Relaxed surfaces of CuB3S4 (C2/m)

Miller indices refer to the conventional cell with roughly a = 16.2 Å, b = 3.1 Å, c = 9.1 Å, beta = 91.9°. A slab's termination, or an adsorbate's site, needn't be the most stable one. Unless it was free, the lattice is the bulk crystal's, which may come from another functional.

A (001) slab (12 B, 4 Cu and 16 S atoms), relaxed in r2SCAN with the first 15 atoms held:
32
Lattice="3.1264 0 0 -1.5632 8.0982 0 0 0 30.9707" pbc="T T F"
B 1.563 7.647 11.6
S 0 6.44 11.655
S 1.563 1.658 13.012
B 0 0.451 13.067
Cu 0 5.796 13.931
S 1.563 7.396 14.54
B 1.563 2.666 14.673
S 0 3.775 14.818
B 0 0.328 16.153
S 1.563 1.515 16.223
S 0 6.28 17.527
B 1.563 7.468 17.597
S 1.563 4.02 18.932
B 0 5.129 19.077
S 0 0.399 19.21
S 1.563 1.504 6.484
B 0 0.811 7.235
S 0 6.628 8.422
B 1.563 7.817 8.535
S 1.563 4.338 9.806
B 0 5.453 9.962
S 0 0.724 10.152
Cu 1.563 2.335 10.741
Cu 1.563 1.983 19.763
S 0 6.141 20.75
B 1.563 7.348 20.7
S 1.563 1.383 22.016
B 0 0.139 22.193
B 1.563 2.785 23.182
Cu 0 5.785 23.226
S 0 3.573 23.763
S 1.563 7.296 23.795

A (71-3) slab (42 B, 14 Cu and 56 S atoms), relaxed in r2SCAN:
112
Lattice="12.0707 0 0 5.4239 11.88 0 0 0 25.3725" pbc="T T F"
S 5.343 2.433 6.875
S 2.52 4.028 7.155
S 4.68 8.038 7.293
S 13.851 9.442 7.26
B 3.663 2.534 7.489
B 14.935 8.043 7.646
S 8.185 8.959 7.656
Cu 6.066 0.748 8.131
Cu 12.913 2.997 8.248
S 1.29 0.871 8.529
B 3.097 1.406 8.633
S 4.991 5.189 8.636
S 9.545 11.701 8.602
S 9.665 6.413 8.728
S 14.193 6.739 8.722
B 5.114 9.28 8.736
S 16.198 10.887 8.671
S 8.07 0.288 8.787
B 3.105 5.029 8.773
B 5.426 6.921 8.848
B 14.338 10.456 8.824
Cu 7.424 7.141 8.898
B 9.413 8.176 8.867
B 6.823 9.305 8.871
Cu 5.706 3.104 9.155
B 0.874 0.154 10.221
S 3.624 2.522 10.222
B 2.635 4.216 10.226
S 4.657 8.019 10.211
S 10.202 9.177 10.171
B 9.235 10.821 10.241
S 10.339 1.576 10.313
S 12.817 3.863 10.26
Cu 11.026 5.538 10.302
B 16.689 11.742 10.338
B 8.472 1.198 10.423
S 7.571 2.882 10.368
B 14.795 7.759 10.371
S 13.81 9.429 10.37
S 7.305 10.323 10.425
S 9.8 11.855 11.732
B 12.492 2.831 11.816
S 3.306 5.167 11.797
B 14.354 6.826 11.778
Cu 5.926 9.102 11.848
S 16.305 10.659 11.846
S 1.385 1.121 11.866
B 3.298 1.547 11.857
S 9.888 4.197 11.918
S 12.459 6.473 11.854
S 7.976 0.164 11.986
B 10.828 2.483 11.95
B 7.977 3.84 11.99
S 7.034 5.476 11.971
Cu 10.823 8.051 11.969
B 14.408 10.376 11.988
S 3.822 2.483 13.401
B 2.88 4.119 13.383
B 12.099 5.476 13.422
S 14.951 7.795 13.387
B 13.942 9.464 13.385
Cu 5.457 11.788 13.403
S 10.467 1.486 13.518
S 13.039 3.762 13.455
B 7.559 6.412 13.515
S 9.472 6.838 13.506
S 12.045 9.18 13.526
Cu 10.354 10.737 13.525
B 8.572 1.133 13.594
S 7.55 2.793 13.576
B 10.434 5.128 13.556
S 6.48 7.984 13.641
B 14.455 6.761 14.949
S 8.975 9.516 14.947
B 8.132 0.2 15.001
S 3.285 5.077 15.005
B 11.662 8.097 15.034
S 14.541 10.41 15.002
Cu 11.901 2.421 15.071
B 8.221 3.743 15.147
S 10.11 4.096 15.113
S 12.588 6.383 15.06
B 7.045 9.018 15.132
S 7.232 5.437 15.15
B 9.982 7.805 15.151
S 6.078 10.662 15.202
S 11.623 11.821 15.161
Cu 5.151 4.855 16.217
Cu 3.432 0.818 16.474
B 5.43 1.038 16.525
B 14.013 9.383 16.548
B 9.457 10.534 16.501
B 6.867 11.663 16.505
S 1.191 1.546 16.645
B 7.751 2.93 16.599
S 14.857 7.671 16.585
B 11.166 10.56 16.637
S 8.734 1.22 16.65
S 5.865 2.77 16.736
B 7.759 6.553 16.74
S 12.153 8.952 16.702
S 9.567 7.089 16.844
S 6.735 8.138 16.771
Cu 10.014 4.962 17.125
Cu 4.79 7.212 17.241
S 8.095 10.88 17.717
B 13.416 11.796 17.726
B 7.193 5.425 17.884
S 14.5 10.397 18.112
S 11.6 11.801 18.08
S 8.336 3.931 18.218
S 5.513 5.526 18.497

A (001) slab (12 B, 4 Cu and 16 S atoms), relaxed in r2SCAN with the first 16 atoms held:
32
Lattice="3.1264 0 0 -1.5632 8.0982 0 0 0 31.4412" pbc="T T F"
S 1.563 4.323 12.071
B 0 5.432 12.215
S 0 0.702 12.349
Cu 1.563 2.302 12.958
B 1.563 7.647 13.822
S 0 6.44 13.876
S 1.563 1.658 15.234
B 0 0.451 15.289
Cu 0 5.796 16.153
S 1.563 7.396 16.762
B 1.563 2.666 16.895
S 0 3.775 17.04
B 0 0.328 18.374
S 1.563 1.515 18.445
S 0 6.28 19.748
B 1.563 7.468 19.819
S 0 3.999 7.641
S 1.563 7.72 7.668
B 1.563 3.199 8.226
Cu 0 6.206 8.213
B 0 0.614 9.257
S 1.563 1.83 9.412
S 0 6.6 10.657
B 1.563 7.802 10.737
S 1.563 4.09 21.274
S 0 0.429 21.394
B 0 5.215 21.385
Cu 1.563 2.012 22.097
B 1.563 7.415 22.922
S 0 6.235 23.036
B 0 0.617 24.01
S 1.563 1.546 24.505

A (110) slab (24 B, 8 Cu and 32 S atoms), relaxed in r2SCAN:
64
Lattice="8.2477 0 0 -0.2975 9.0828 0 0 0 25.795" pbc="T T F"
S 1.886 0.735 7.046
S 1.692 3.893 7.042
B 2.477 2.39 7.63
S 4.235 6.601 7.619
S -0.129 6.786 7.578
Cu 2.869 8.217 7.66
S 7.462 2.187 7.91
B 0.349 0.723 8.263
B 0.244 3.785 8.319
B 7.576 5.252 8.409
B 7.488 8.285 8.38
S 3.68 2.515 9.058
Cu 5.727 1.656 9.302
B 4.948 6.706 9.286
S 6.107 5.168 9.544
S 5.983 8.374 9.513
S 1.236 0.729 10.132
S 1.115 3.872 10.137
B 2.294 2.357 10.369
Cu 1.95 7.882 10.412
S 3.645 6.544 10.694
S 6.886 2.195 11.237
B 7.036 5.243 11.286
S -0.138 6.865 11.284
B 6.916 8.337 11.265
B 7.943 3.787 11.448
B 8.051 0.736 11.455
S 3.092 2.431 12.094
B 4.462 6.712 12.402
Cu 5.121 1.67 12.617
S 5.609 5.184 12.601
S 5.469 8.356 12.587
S 0.703 0.669 13.208
S 0.564 3.841 13.194
Cu 1.052 7.354 13.178
B 1.711 2.312 13.393
S 3.08 6.593 13.701
B 6.477 5.238 14.347
B 6.369 8.288 14.34
B 7.504 0.687 14.53
S 6.311 2.16 14.511
B 7.384 3.781 14.509
S 7.535 6.829 14.558
S 2.528 2.481 15.101
Cu 4.223 1.142 15.383
B 3.879 6.668 15.426
S 5.057 5.153 15.658
S 4.936 8.296 15.663
S 0.19 0.65 16.282
S 0.065 3.857 16.251
B 1.225 2.319 16.509
Cu 0.445 7.368 16.493
S 2.493 6.51 16.737
B 6.932 0.74 17.415
B 6.844 3.773 17.386
B 5.928 5.239 17.476
B 5.824 8.302 17.531
S 6.959 6.837 17.885
Cu 3.303 0.808 18.135
S 6.301 2.239 18.216
S 1.937 2.423 18.176
B 3.695 6.634 18.165
S 4.287 8.29 18.749
S 4.48 5.132 18.753

A (010) slab (42 B, 14 Cu and 56 S atoms), relaxed in r2SCAN:
112
Lattice="9.0877 0 0 0.54 16.1873 0 0 0 23.5191" pbc="T T F"
S 2.281 0.151 6.471
S 7.347 16.037 6.471
S 6.702 3.754 7.041
S 0.901 6.361 7.022
S 4.056 6.455 7.017
S 5.572 9.733 7.017
S 8.727 9.827 7.022
S 2.925 12.433 7.041
B 8.334 0.378 7.3
B 1.294 15.809 7.3
B 5.302 0.386 7.352
B 4.325 15.802 7.352
Cu 8.092 5.354 7.463
B 2.521 5.644 7.469
B 7.106 10.543 7.469
Cu 1.535 10.833 7.463
S 7.129 7.433 8.346
S 2.498 8.755 8.346
B 1.003 7.633 8.534
B 8.624 8.554 8.534
B 6.755 2.868 8.6
B 4.076 7.637 8.556
B 5.551 8.55 8.556
B 2.872 13.319 8.6
S 5.223 1.671 8.69
S 8.394 1.674 8.659
S 2.706 4.236 8.7
S 6.922 11.951 8.7
S 1.234 14.514 8.659
S 4.404 14.516 8.69
Cu 1.268 2.628 8.92
Cu 8.36 13.56 8.92
Cu 7.527 5.983 10.034
Cu 2.1 10.204 10.034
S 2.232 0.687 10.078
S 7.396 15.501 10.078
B 5.282 0.442 10.238
B 8.357 0.444 10.218
S 6.789 3.885 10.214
B 2.538 5.406 10.231
S 0.922 6.471 10.178
S 4.102 6.511 10.193
S 5.525 9.676 10.193
S 8.706 9.716 10.178
B 7.09 10.781 10.231
S 2.839 12.302 10.214
B 1.271 15.743 10.218
B 4.346 15.746 10.238
S 5.28 1.64 11.76
S 8.434 1.647 11.76
Cu 1.757 2.208 11.76
B 6.849 2.784 11.76
S 2.614 4.273 11.76
S 7.124 7.414 11.76
B 0.996 7.631 11.76
B 4.071 7.655 11.76
B 5.557 8.532 11.76
B 8.632 8.556 11.76
S 2.504 8.774 11.76
S 7.014 11.914 11.76
B 2.779 13.403 11.76
Cu 7.871 13.979 11.76
S 1.193 14.54 11.76
S 4.348 14.548 11.76
B 5.282 0.442 13.281
B 8.357 0.444 13.301
S 6.789 3.885 13.305
B 2.538 5.406 13.288
S 0.922 6.471 13.341
S 4.102 6.511 13.326
S 5.525 9.676 13.326
S 8.706 9.716 13.341
B 7.09 10.781 13.288
S 2.839 12.302 13.305
B 1.271 15.743 13.301
B 4.346 15.746 13.281
S 2.232 0.687 13.441
S 7.396 15.501 13.441
Cu 7.527 5.983 13.485
Cu 2.1 10.204 13.485
Cu 1.268 2.628 14.599
Cu 8.36 13.56 14.599
S 5.223 1.671 14.829
S 2.706 4.236 14.819
S 6.922 11.951 14.819
S 4.404 14.516 14.829
S 8.394 1.674 14.86
B 6.755 2.868 14.919
B 2.872 13.319 14.919
S 1.234 14.514 14.86
B 1.003 7.633 14.985
B 4.076 7.637 14.963
B 5.551 8.55 14.963
B 8.624 8.554 14.985
S 7.129 7.433 15.173
S 2.498 8.755 15.173
B 2.521 5.644 16.05
B 7.106 10.543 16.05
Cu 8.092 5.354 16.056
Cu 1.535 10.833 16.056
B 5.302 0.386 16.167
B 8.334 0.378 16.219
B 1.294 15.809 16.219
B 4.325 15.802 16.167
S 6.702 3.754 16.478
S 0.901 6.361 16.497
S 4.056 6.455 16.502
S 5.572 9.733 16.502
S 8.727 9.827 16.497
S 2.925 12.433 16.478
S 2.281 0.151 17.048
S 7.347 16.037 17.048

A (001) slab (24 B, 8 Cu and 32 S atoms), relaxed in r2SCAN:
64
Lattice="3.1264 0 0 0 16.1963 0 0 0 33.7498" pbc="T T F"
S 1.563 1.368 6.424
B 0 0.668 7.171
S 1.563 14.588 8.378
B 0 15.775 8.472
S 0 12.319 9.837
S 1.563 4.334 9.921
B 1.563 13.433 9.937
S 1.563 8.657 10.015
S 0 0.618 10.074
Cu 0 10.184 10.544
Cu 1.563 2.211 10.642
B 0 5.081 10.554
B 1.563 7.684 11.602
S 1.563 14.468 11.606
B 0 15.676 11.562
S 0 6.442 11.767
B 0 0.405 13.015
S 1.563 1.619 12.951
S 0 9.768 13.036
B 1.563 8.569 13.09
Cu 1.563 13.854 13.891
Cu 0 5.845 14.051
S 0 15.466 14.496
B 1.563 2.643 14.614
S 1.563 7.43 14.587
S 0 3.751 14.743
B 0 10.755 14.7
S 1.563 11.866 14.848
B 0 0.309 16.102
S 1.563 1.499 16.167
B 1.563 8.447 16.205
S 0 9.63 16.271
S 1.563 14.362 17.479
B 0 15.544 17.544
S 0 6.296 17.582
B 1.563 7.486 17.647
S 0 12.125 18.902
S 1.563 4.044 19.006
B 0 5.152 19.136
B 1.563 13.237 19.05
S 0 0.366 19.163
S 1.563 8.526 19.254
Cu 1.563 1.95 19.699
Cu 0 10.137 19.859
B 1.563 7.39 20.735
S 1.563 14.224 20.714
B 0 15.422 20.66
S 0 6.176 20.799
S 1.563 1.353 21.983
B 0 0.112 22.148
S 0 9.523 22.143
B 1.563 8.316 22.188
Cu 0 5.584 23.108
B 1.563 2.714 23.196
Cu 1.563 13.807 23.205
S 1.563 7.177 23.676
S 0 15.334 23.735
S 0 3.461 23.829
B 0 10.558 23.813
S 1.563 11.673 23.913
B 1.563 8.216 25.278
S 0 9.404 25.372
B 1.563 7.127 26.579
S 0 6.427 27.326
